Relaxed structures from a DFT study of As on C's site at the Lomer edge dislocation in C (Fd-3m)

They can include metastable forms and reference structures, such as a clean host or a free molecule. Learned potentials proposed many of the starting structures, and made any amorphous part.

The defect in the dipole's cell (AsC559, charge -1), relaxed in r2SCAN:
560
Lattice="12.608 -12.6352 -1.2587 12.6073 12.6352 1.2585 0 0 10.0687" pbc="T T T"
C 12.632 -11.263 0.001
C 13.994 -10.375 0
C 11.493 -10.321 0.003
C 12.91 -7.664 0
C 15.443 -7.687 0
C 7.975 -7.577 -0.001
C 10.436 -7.634 0
C 11.683 -6.76 0
C 14.184 -6.77 0
C 16.742 -6.783 0
C 9.221 -6.747 0
C 5.485 -4.237 0
C 7.96 -4.236 0
C 10.387 -4.136 0
C 12.843 -4.073 0.001
C 15.376 -4.037 0
C 17.973 -4.009 0.004
C 20.628 -3.958 0.03
C 6.722 -3.437 0
C 4.317 -3.308 0
C 9.127 -3.308 0
C 11.539 -3.192 0
C 14.026 -3.149 0.001
C 16.581 -3.089 0.001
C 22.059 -3.055 0.009
C 5.926 -0.85 0
C 7.52 -0.85 0
C 1.015 -0.464 0
C 3.512 -0.543 0
C 9.936 -0.543 0
C 12.438 -0.469 0.001
C 14.95 -0.418 0.005
C 23.728 -0.4 0
C 17.48 -0.284 0.013
C 21.242 -0.238 0.015
C 19.237 -3.092 0.128
C 21.141 -1.077 1.244
C 12.493 -12.152 1.26
C 14.074 -9.481 1.259
C 11.575 -9.434 1.26
C 12.873 -8.558 1.26
C 15.413 -8.6 1.259
C 10.404 -8.503 1.259
C 6.722 -5.908 1.258
C 9.219 -5.9 1.258
C 11.678 -5.878 1.259
C 14.178 -5.864 1.26
C 16.734 -5.862 1.265
C 19.32 -5.845 1.262
C 5.471 -5.073 1.258
C 7.972 -5.072 1.258
C 10.427 -5.007 1.259
C 12.893 -4.969 1.26
C 15.422 -4.949 1.261
C 17.999 -4.922 1.268
C 6.723 -2.628 1.258
C 4.385 -2.441 1.258
C 9.061 -2.441 1.259
C 11.448 -2.298 1.259
C 13.939 -2.253 1.261
C 16.498 -2.188 1.263
C 19.053 -2.146 1.292
C 22.167 -2.14 1.258
C 5.64 -1.678 1.258
C 7.806 -1.677 1.259
C 3.33 -1.433 1.259
C 10.118 -1.433 1.259
C 12.58 -1.36 1.26
C 15.092 -1.313 1.261
C 23.592 -1.297 1.26
C 17.69 -1.237 1.261
C 5.176 1.192 1.258
C 8.27 1.192 1.259
C 2.549 1.315 1.259
C 10.9 1.315 1.259
C 13.43 1.366 1.26
C 15.898 1.44 1.265
C 22.783 1.462 1.264
C 18.248 1.653 1.256
C 20.429 1.666 1.255
C 6.722 2.078 1.259
C 3.982 2.188 1.259
C 9.463 2.189 1.259
C 12.063 2.259 1.259
C 14.571 2.302 1.263
C 16.982 2.425 1.259
C 21.691 2.439 1.258
C 19.334 2.608 1.255
C 5.423 4.909 1.259
C 8.014 4.914 1.259
C 10.603 4.955 1.259
C 13.142 4.971 1.259
C 15.618 4.997 1.258
C 18.078 5.056 1.258
C 6.717 5.854 1.26
C 9.298 5.865 1.26
C 11.863 5.869 1.259
C 14.369 5.874 1.258
C 16.831 5.886 1.258
C 19.33 5.892 1.258
C 15.663 8.499 1.258
C 10.659 8.613 1.262
C 13.204 8.565 1.259
C 14.513 9.445 1.258
C 12.023 9.496 1.259
C 12.628 -11.264 2.517
C 13.992 -10.376 2.517
C 11.489 -10.324 2.521
C 12.91 -7.664 2.518
C 15.442 -7.689 2.519
C 7.974 -7.577 2.517
C 10.435 -7.634 2.517
C 11.683 -6.76 2.518
C 14.183 -6.771 2.518
C 16.74 -6.786 2.521
C 9.22 -6.747 2.517
C 5.484 -4.237 2.517
C 7.96 -4.236 2.517
C 10.389 -4.136 2.518
C 12.848 -4.073 2.519
C 15.383 -4.038 2.522
C 17.977 -3.989 2.538
C 20.631 -3.944 2.507
C 6.722 -3.437 2.517
C 4.316 -3.308 2.517
C 9.128 -3.308 2.517
C 11.543 -3.192 2.518
C 14.037 -3.15 2.519
C 16.603 -3.097 2.524
C 22.031 -3.063 2.508
C 19.248 -2.986 2.529
C 5.926 -0.85 2.517
C 7.52 -0.849 2.517
C 1.007 -0.465 2.518
C 3.509 -0.544 2.517
C 9.939 -0.544 2.517
C 12.446 -0.47 2.518
C 14.972 -0.424 2.519
C 23.703 -0.407 2.52
C 17.577 -0.327 2.515
C 21.131 -0.291 2.5
C 5.007 0.313 2.517
C 8.439 0.313 2.517
C 2.408 0.429 2.518
C 11.041 0.428 2.518
C 13.571 0.476 2.518
C 16.084 0.543 2.519
C 22.607 0.578 2.532
C 18.534 0.818 2.509
C 20.156 0.833 2.508
C 6.722 3.004 2.517
C 4.046 3.092 2.517
C 9.397 3.095 2.517
C 11.98 3.154 2.517
C 14.485 3.193 2.518
C 16.918 3.293 2.516
C 21.748 3.302 2.517
C 19.332 3.419 2.515
C 5.408 3.975 2.518
C 8.032 3.979 2.517
C 10.635 4.041 2.517
C 13.181 4.074 2.518
C 15.653 4.126 2.517
C 18.091 4.219 2.516
C 20.572 4.222 2.516
C 16.832 6.734 2.517
C 9.301 6.792 2.521
C 11.867 6.777 2.517
C 14.371 6.757 2.517
C 15.623 7.628 2.517
C 8.021 7.739 2.525
C 10.616 7.699 2.518
C 13.154 7.669 2.517
C 14.608 10.34 2.517
C 12.124 10.394 2.518
C 13.481 11.28 2.517
C 12.487 -12.153 3.774
C 14.073 -9.482 3.776
C 11.574 -9.435 3.775
C 12.873 -8.559 3.776
C 15.412 -8.601 3.776
C 10.403 -8.503 3.775
C 6.722 -5.908 3.775
C 9.219 -5.9 3.776
C 11.679 -5.878 3.776
C 14.179 -5.864 3.778
C 16.737 -5.86 3.782
C 19.321 -5.84 3.775
C 5.471 -5.073 3.775
C 7.972 -5.072 3.776
C 10.428 -5.007 3.776
C 12.895 -4.969 3.776
C 15.426 -4.95 3.779
C 18.007 -4.914 3.782
C 6.722 -2.628 3.776
C 4.382 -2.441 3.776
C 9.063 -2.441 3.776
C 11.455 -2.298 3.776
C 13.957 -2.253 3.777
C 16.551 -2.187 3.778
C 22.097 -2.175 3.769
C 19.297 -2.073 3.765
C 5.639 -1.677 3.776
C 7.806 -1.677 3.776
C 3.325 -1.433 3.776
C 10.121 -1.433 3.776
C 12.588 -1.359 3.776
C 15.116 -1.308 3.777
C 23.549 -1.296 3.774
C 17.746 -1.193 3.777
C 20.925 -1.175 3.757
C 5.175 1.192 3.776
C 8.271 1.192 3.776
C 2.547 1.315 3.776
C 10.901 1.314 3.776
C 13.433 1.365 3.775
C 15.91 1.431 3.774
C 22.772 1.452 3.778
C 18.248 1.654 3.771
C 20.426 1.662 3.771
C 6.722 2.078 3.776
C 3.981 2.187 3.776
C 9.463 2.189 3.776
C 12.064 2.259 3.775
C 14.574 2.3 3.775
C 16.984 2.425 3.773
C 21.687 2.435 3.775
C 19.334 2.607 3.772
C 5.423 4.908 3.777
C 8.015 4.913 3.776
C 10.604 4.953 3.776
C 13.142 4.971 3.775
C 15.618 4.997 3.775
C 18.078 5.056 3.775
C 6.717 5.854 3.777
C 9.3 5.862 3.776
C 11.864 5.869 3.775
C 14.369 5.873 3.775
C 16.832 5.886 3.775
C 19.329 5.891 3.775
C 15.661 8.499 3.776
C 10.65 8.613 3.774
C 13.199 8.566 3.776
C 14.508 9.445 3.776
C 12.01 9.494 3.775
C 12.627 -11.265 5.032
C 13.991 -10.377 5.033
C 11.488 -10.325 5.029
C 12.91 -7.664 5.034
C 15.443 -7.689 5.035
C 7.974 -7.577 5.034
C 10.435 -7.634 5.034
C 11.683 -6.76 5.034
C 14.184 -6.771 5.035
C 16.741 -6.785 5.035
C 9.22 -6.747 5.034
C 5.483 -4.237 5.034
C 7.96 -4.236 5.034
C 10.391 -4.136 5.034
C 12.852 -4.072 5.034
C 15.392 -4.035 5.035
C 17.996 -3.972 5.032
C 20.645 -3.959 5.026
C 6.722 -3.437 5.034
C 4.315 -3.308 5.034
C 9.129 -3.308 5.034
C 11.545 -3.192 5.034
C 14.044 -3.148 5.034
C 16.622 -3.089 5.034
C 22.028 -3.078 5.028
C 19.319 -2.983 5.009
C 5.925 -0.85 5.034
C 7.52 -0.849 5.034
C 1 -0.468 5.033
C 3.506 -0.544 5.034
C 9.94 -0.544 5.034
C 12.447 -0.47 5.034
C 14.975 -0.421 5.033
C 23.689 -0.415 5.031
C 17.58 -0.315 5.034
C 21.085 -0.309 5.026
C 5.006 0.313 5.034
C 8.439 0.313 5.034
C 2.406 0.429 5.034
C 11.041 0.429 5.034
C 13.571 0.478 5.033
C 16.082 0.549 5.032
C 22.59 0.561 5.03
C 18.528 0.83 5.035
C 20.142 0.835 5.033
C 6.722 3.003 5.034
C 4.046 3.092 5.035
C 9.398 3.095 5.034
C 11.98 3.154 5.033
C 14.485 3.193 5.032
C 16.918 3.294 5.032
C 21.747 3.3 5.033
C 19.331 3.418 5.033
C 5.409 3.975 5.035
C 8.033 3.978 5.034
C 10.637 4.039 5.034
C 13.181 4.074 5.033
C 15.653 4.126 5.033
C 18.091 4.219 5.033
C 20.571 4.221 5.034
C 16.832 6.734 5.034
C 9.299 6.794 5.031
C 11.866 6.777 5.033
C 14.37 6.757 5.034
C 15.622 7.628 5.034
C 10.614 7.698 5.031
C 13.152 7.668 5.033
C 8.014 7.75 5.027
C 14.598 10.338 5.034
C 12.094 10.388 5.033
C 13.466 11.28 5.034
C 12.494 -12.153 6.289
C 14.074 -9.482 6.292
C 11.574 -9.434 6.29
C 12.873 -8.559 6.291
C 15.413 -8.601 6.292
C 10.404 -8.503 6.291
C 6.722 -5.908 6.292
C 9.219 -5.9 6.292
C 11.679 -5.878 6.292
C 14.18 -5.863 6.292
C 16.739 -5.856 6.29
C 19.326 -5.842 6.291
C 5.471 -5.073 6.292
C 7.973 -5.072 6.292
C 10.428 -5.007 6.292
C 12.895 -4.969 6.292
C 15.428 -4.947 6.292
C 18.013 -4.908 6.288
C 6.722 -2.628 6.292
C 4.382 -2.441 6.292
C 9.062 -2.441 6.292
C 11.452 -2.297 6.292
C 13.951 -2.252 6.292
C 16.541 -2.182 6.291
C 22.116 -2.175 6.287
C 19.317 -2.094 6.262
C 5.639 -1.677 6.292
C 7.806 -1.677 6.292
C 3.326 -1.433 6.292
C 10.12 -1.433 6.292
C 12.584 -1.358 6.292
C 15.104 -1.304 6.291
C 23.558 -1.298 6.289
C 17.708 -1.181 6.295
C 20.959 -1.17 6.291
C 5.175 1.191 6.293
C 8.27 1.192 6.293
C 2.547 1.314 6.292
C 10.9 1.315 6.292
C 13.43 1.367 6.291
C 15.896 1.444 6.286
C 22.77 1.451 6.285
C 18.244 1.658 6.294
C 20.424 1.662 6.293
C 6.722 2.078 6.293
C 3.981 2.187 6.293
C 9.463 2.189 6.293
C 12.062 2.259 6.292
C 14.57 2.304 6.288
C 16.98 2.429 6.292
C 21.686 2.435 6.291
C 19.332 2.609 6.294
C 5.424 4.909 6.293
C 8.015 4.913 6.292
C 10.604 4.953 6.291
C 13.142 4.97 6.292
C 15.618 4.997 6.292
C 18.078 5.056 6.292
C 6.719 5.855 6.292
C 9.3 5.862 6.29
C 11.864 5.868 6.291
C 14.369 5.873 6.292
C 16.831 5.886 6.292
C 19.329 5.891 6.292
C 15.66 8.499 6.292
C 10.651 8.608 6.289
C 13.197 8.565 6.291
C 14.505 9.444 6.292
C 12.005 9.492 6.291
C 19.326 -3.065 7.449
C 12.632 -11.263 7.549
C 11.493 -10.321 7.546
C 16.742 -6.783 7.55
C 12.847 -4.072 7.55
C 15.386 -4.034 7.549
C 17.998 -3.979 7.541
C 20.648 -3.97 7.538
C 16.601 -3.079 7.55
C 22.054 -3.07 7.55
C 1.009 -0.466 7.549
C 14.953 -0.415 7.547
C 23.712 -0.409 7.546
C 17.486 -0.274 7.543
C 21.181 -0.267 7.544
C 13.564 0.478 7.55
C 16.06 0.565 7.536
C 22.611 0.575 7.535
C 21.748 3.302 7.55
C 9.303 6.788 7.547
C 11.867 6.776 7.55
C 8.028 7.733 7.544
C 10.617 7.695 7.549
C 13.153 7.668 7.55
C 14.599 10.338 7.55
C 12.1 10.387 7.549
C 13.469 11.28 7.549
C 13.993 -10.376 7.55
C 12.91 -7.664 7.55
C 15.443 -7.688 7.55
C 7.975 -7.577 7.551
C 10.436 -7.634 7.55
C 11.683 -6.76 7.551
C 14.184 -6.77 7.551
C 9.221 -6.747 7.551
C 5.484 -4.237 7.551
C 7.96 -4.236 7.551
C 10.389 -4.136 7.551
C 6.722 -3.437 7.551
C 4.316 -3.308 7.551
C 9.127 -3.308 7.551
C 11.541 -3.191 7.551
C 14.033 -3.147 7.55
C 5.926 -0.85 7.551
C 7.52 -0.85 7.551
C 3.509 -0.544 7.551
C 9.937 -0.544 7.551
C 12.439 -0.468 7.55
C 5.007 0.312 7.551
C 8.439 0.313 7.551
C 2.408 0.429 7.55
C 11.039 0.429 7.551
C 18.512 0.827 7.557
C 20.159 0.832 7.557
C 6.722 3.004 7.551
C 4.046 3.092 7.551
C 9.397 3.095 7.551
C 11.98 3.155 7.551
C 14.485 3.193 7.551
C 16.917 3.295 7.552
C 19.331 3.419 7.552
C 5.409 3.975 7.551
C 8.033 3.979 7.551
C 10.635 4.041 7.551
C 13.181 4.074 7.551
C 15.652 4.127 7.551
C 18.09 4.22 7.551
C 20.571 4.222 7.551
C 16.832 6.734 7.551
C 14.371 6.756 7.55
C 15.623 7.628 7.55
C 12.5 -12.151 8.81
C 14.074 -9.481 8.81
C 11.575 -9.434 8.809
C 12.873 -8.559 8.809
C 15.414 -8.599 8.81
C 10.405 -8.502 8.809
C 6.722 -5.908 8.809
C 9.219 -5.9 8.809
C 11.679 -5.878 8.809
C 14.179 -5.864 8.809
C 16.738 -5.856 8.805
C 19.321 -5.841 8.811
C 5.471 -5.073 8.81
C 7.972 -5.072 8.81
C 10.427 -5.007 8.81
C 12.894 -4.969 8.809
C 15.425 -4.947 8.808
C 18.011 -4.914 8.807
C 6.723 -2.628 8.81
C 4.386 -2.442 8.809
C 9.06 -2.441 8.81
C 11.443 -2.297 8.81
C 13.919 -2.249 8.81
C 16.446 -2.166 8.81
C 22.213 -2.156 8.812
C 5.64 -1.678 8.81
C 7.805 -1.677 8.81
C 3.331 -1.433 8.809
C 10.115 -1.433 8.81
C 12.571 -1.359 8.81
C 15.06 -1.311 8.81
C 23.607 -1.3 8.808
C 17.47 -1.101 8.81
C 21.201 -1.088 8.823
C 5.176 1.191 8.81
C 8.27 1.192 8.81
C 2.549 1.315 8.809
C 10.899 1.315 8.81
C 13.429 1.366 8.81
C 15.898 1.441 8.812
C 22.784 1.463 8.805
C 18.246 1.656 8.814
C 20.427 1.665 8.812
C 6.723 2.078 8.81
C 3.982 2.187 8.81
C 9.463 2.19 8.81
C 12.062 2.259 8.81
C 14.571 2.302 8.811
C 16.981 2.427 8.812
C 21.691 2.438 8.808
C 19.334 2.609 8.811
C 5.424 4.91 8.81
C 8.015 4.914 8.81
C 10.603 4.955 8.811
C 13.142 4.97 8.81
C 15.617 4.997 8.81
C 18.078 5.056 8.81
C 6.719 5.855 8.81
C 9.298 5.865 8.811
C 11.863 5.869 8.81
C 14.368 5.874 8.81
C 16.831 5.886 8.809
C 19.329 5.892 8.809
C 15.662 8.499 8.809
C 10.659 8.608 8.807
C 13.202 8.565 8.808
C 14.51 9.444 8.809
C 12.017 9.493 8.808
As 19.34 -1.794 8.859
C 5.008 0.312 10.068
C 8.439 0.313 10.069
C 2.411 0.429 10.068
C 11.038 0.429 10.069
C 13.564 0.477 10.07
C 16.061 0.557 10.087
C 22.632 0.597 10.067
C 18.517 0.816 10.069
C 20.175 0.831 10.066
C 6.722 3.004 10.069
C 4.046 3.093 10.068
C 9.397 3.096 10.069
C 11.98 3.154 10.069
C 14.485 3.193 10.07
C 16.917 3.294 10.069
C 21.749 3.303 10.068
C 19.332 3.42 10.068
C 5.409 3.976 10.069
C 8.032 3.979 10.069
C 10.635 4.041 10.069
C 13.181 4.074 10.069
C 15.652 4.127 10.069
C 18.09 4.22 10.068
C 20.572 4.223 10.068
C 16.832 6.734 10.068
C 9.297 6.798 10.072
C 11.866 6.777 10.069
C 14.371 6.757 10.068
C 15.623 7.628 10.068
C 10.616 7.7 10.07
C 13.154 7.669 10.068
C 8.008 7.75 10.075
C 14.61 10.339 10.068
C 12.134 10.392 10.067
C 13.484 11.279 10.068
